Relaxed point defects in In7AlSb8 (F-43m)

Each is one defect in a periodic cell, named by the atoms that it adds and removes. Nearby atoms may have rearranged, and its site needn't be the most stable one. Unless it was free, the lattice is the bulk crystal's, which may come from another functional.

One interstitial O atom (Al4In28OSb32, charge -2), loosely relaxed in r2SCAN+rVV10:
65
Lattice="0 12.9466 0 -12.9466 0 0 0 0 12.9466" pbc="T T T"
Al -6.499 0.001 0.015
In -9.656 3.2 0.038
Al -0.034 6.491 0.036
In -9.733 9.725 0.002
In -0.004 12.937 0.003
In -3.189 9.652 0.064
Sb -11.365 4.909 1.534
Sb -4.858 4.866 1.488
Sb -4.898 11.377 1.541
Sb -7.915 1.639 1.624
Sb -1.624 1.633 1.624
Sb -8.091 8.1 1.618
Sb -1.679 7.885 1.681
Sb -11.343 11.332 1.652
In -9.67 0.069 3.184
In -12.882 3.227 3.222
In -9.761 6.504 3.224
In -0.061 9.651 3.191
In -6.502 9.781 3.226
In -3.22 12.905 3.225
In -6.272 3.446 3.434
In -3.497 6.26 3.5
Sb -11.386 1.531 4.916
Sb -4.864 1.503 4.866
Sb -8.19 4.889 4.895
O -4.862 4.865 4.86
Sb -1.488 4.862 4.859
Sb -11.32 8.155 4.871
Sb -4.941 8.205 4.943
Sb -8.164 11.336 4.863
Sb -1.537 11.374 4.901
Al -5.883 5.87 5.882
In -3.434 3.446 6.277
Al -0.015 0.002 6.5
In -9.769 3.224 6.499
In -12.882 6.497 6.496
In -3.228 9.784 6.505
In -6.497 12.89 6.494
In -9.651 9.661 6.584
Sb -1.622 1.642 7.918
Sb -7.879 7.905 7.879
Sb -11.38 11.379 8.049
Sb -8.097 1.619 8.095
Sb -1.619 8.1 8.09
Sb -11.307 4.885 8.156
Sb -4.897 4.892 8.19
Sb -4.865 11.341 8.166
In -9.724 0.002 9.726
In -3.184 0.072 9.673
In -0.033 3.201 9.657
In -9.652 6.63 9.653
In -6.583 9.661 9.65
In 0 9.723 9.731
In -6.5 3.223 9.767
In -3.223 6.504 9.762
Sb -11.341 1.634 11.343
Sb -8.156 4.882 11.307
Sb -4.869 8.156 11.321
Sb -1.65 11.329 11.342
Sb -4.917 1.534 11.388
Sb -1.531 4.909 11.366
Sb -11.404 8.036 11.405
Sb -8.047 11.377 11.381
In -3.222 3.229 12.882
In -6.497 6.497 12.88

One interstitial O atom (Al8In56OSb64), loosely relaxed in r2SCAN+rVV10:
129
Lattice="-12.9466 0 12.9466 0 12.9466 12.9466 -12.9466 12.9466 0" pbc="T T T"
Sb -1.633 1.604 1.612
Sb -4.849 4.846 1.625
Sb -8.099 8.078 1.629
Sb -11.368 11.282 1.591
In -6.476 3.233 3.247
In -0.01 3.229 3.219
In -9.738 12.872 3.214
Sb -4.848 1.605 4.853
Sb -1.622 4.839 4.855
Sb -8.029 4.909 4.92
Sb -4.903 8.041 4.9
Sb -11.323 8.082 4.861
Sb -14.54 11.334 4.914
Sb -8.09 11.31 4.855
Sb -11.496 14.38 4.854
In -9.708 3.243 6.48
In -12.946 6.49 6.5
Al -6.474 6.492 6.47
In -0.021 6.474 6.467
In -9.72 9.712 6.489
Al -13.015 12.891 6.476
In -19.412 12.954 6.495
In -9.892 16.016 6.46
In -16.192 16.172 6.486
Sb -4.918 4.912 8.026
Sb -8.044 8.039 8.04
Sb -11.365 11.414 8.037
Sb -14.514 14.512 8.042
Sb -8.104 1.609 8.108
Sb -11.335 4.852 8.107
Sb -14.532 8.13 8.123
Sb -1.641 8.088 8.09
Sb -17.796 11.334 8.11
Sb -4.879 11.336 8.078
Sb -8.073 14.627 8.086
Sb -11.328 17.81 8.071
In -9.705 6.474 9.717
In -19.415 9.702 9.716
In -12.896 9.747 9.725
In -6.492 9.719 9.708
In -3.245 12.943 9.701
In -16.17 12.957 9.725
In -9.676 12.977 9.702
In -19.408 16.178 9.703
In -12.951 16.2 9.703
In -16.198 19.404 9.712
In -16.062 6.524 9.836
Sb -11.345 1.604 11.322
Sb -8.091 4.839 11.332
Sb -4.871 8.092 11.321
Sb -14.547 11.338 11.344
Sb -1.632 11.313 11.317
Sb -11.32 14.581 11.319
Sb -8.071 17.812 11.345
Sb -14.458 4.888 11.442
Sb -11.363 8.043 11.391
Sb -17.773 8.128 11.368
Sb -20.991 11.343 11.372
Sb -8.035 11.396 11.383
Sb -17.852 14.515 11.38
Sb -4.914 14.515 11.364
Sb -14.513 17.858 11.38
Sb -11.386 20.967 11.355
In -9.734 3.231 12.939
In -6.486 6.472 12.944
In -9.705 9.729 12.948
Al -19.423 12.903 12.888
In -0.019 12.939 12.938
In -12.942 12.975 12.947
Al -6.475 12.968 12.942
In -16.185 16.194 12.947
In -3.246 16.173 12.936
Al -12.955 19.431 12.937
In -9.719 22.622 12.931
In -19.397 6.49 12.959
Al -12.932 6.485 12.959
In -16.166 9.745 12.996
In -3.252 9.704 12.953
In -9.708 16.194 12.956
Sb -21.046 14.393 14.409
Sb -11.397 4.913 14.5
Sb -14.501 8.042 14.526
Sb -17.859 11.408 14.522
Sb -4.917 11.392 14.497
Sb -8.039 14.52 14.513
Sb -11.391 17.866 14.501
Sb -14.537 20.965 14.507
Sb -8.074 8.119 14.569
Sb -11.332 11.346 14.567
Sb -14.575 14.571 14.578
Sb -17.819 17.8 14.568
In -19.432 16.021 16.019
In -9.777 6.551 16.133
In -16.177 6.475 16.184
In -19.409 9.707 16.17
In -12.957 9.732 16.191
In -16.199 12.965 16.22
In -9.706 12.958 16.186
In -12.937 16.19 16.181
In -16.188 19.408 16.208
In -9.713 19.392 16.193
In -12.973 22.619 16.186
In -19.395 22.68 16.204
In -16.181 25.864 16.186
Sb -21.341 17.452 17.508
Sb -11.341 8.123 17.829
Sb -8.086 11.343 17.814
Sb -17.815 14.611 17.828
Sb -14.548 17.804 17.82
Sb -14.514 11.395 17.866
Sb -11.374 14.523 17.854
Sb -17.852 20.988 17.863
O -20.08 18.142 18.821
In -16.193 9.72 19.414
In -19.447 12.97 19.412
Al -12.949 12.97 19.418
In -16.205 22.637 19.433
In -16.198 16.24 19.468
In -22.642 22.678 19.451
Al -19.29 19.459 19.565
Sb -11.399 11.393 20.979
Sb -14.529 14.512 20.977
Sb -20.974 21.008 21.002
Sb -17.708 17.947 21.127
In -12.947 9.705 22.643
In -19.365 16.25 22.646
In -22.63 19.415 22.648
In -12.968 16.17 22.654
In -22.663 25.864 22.669
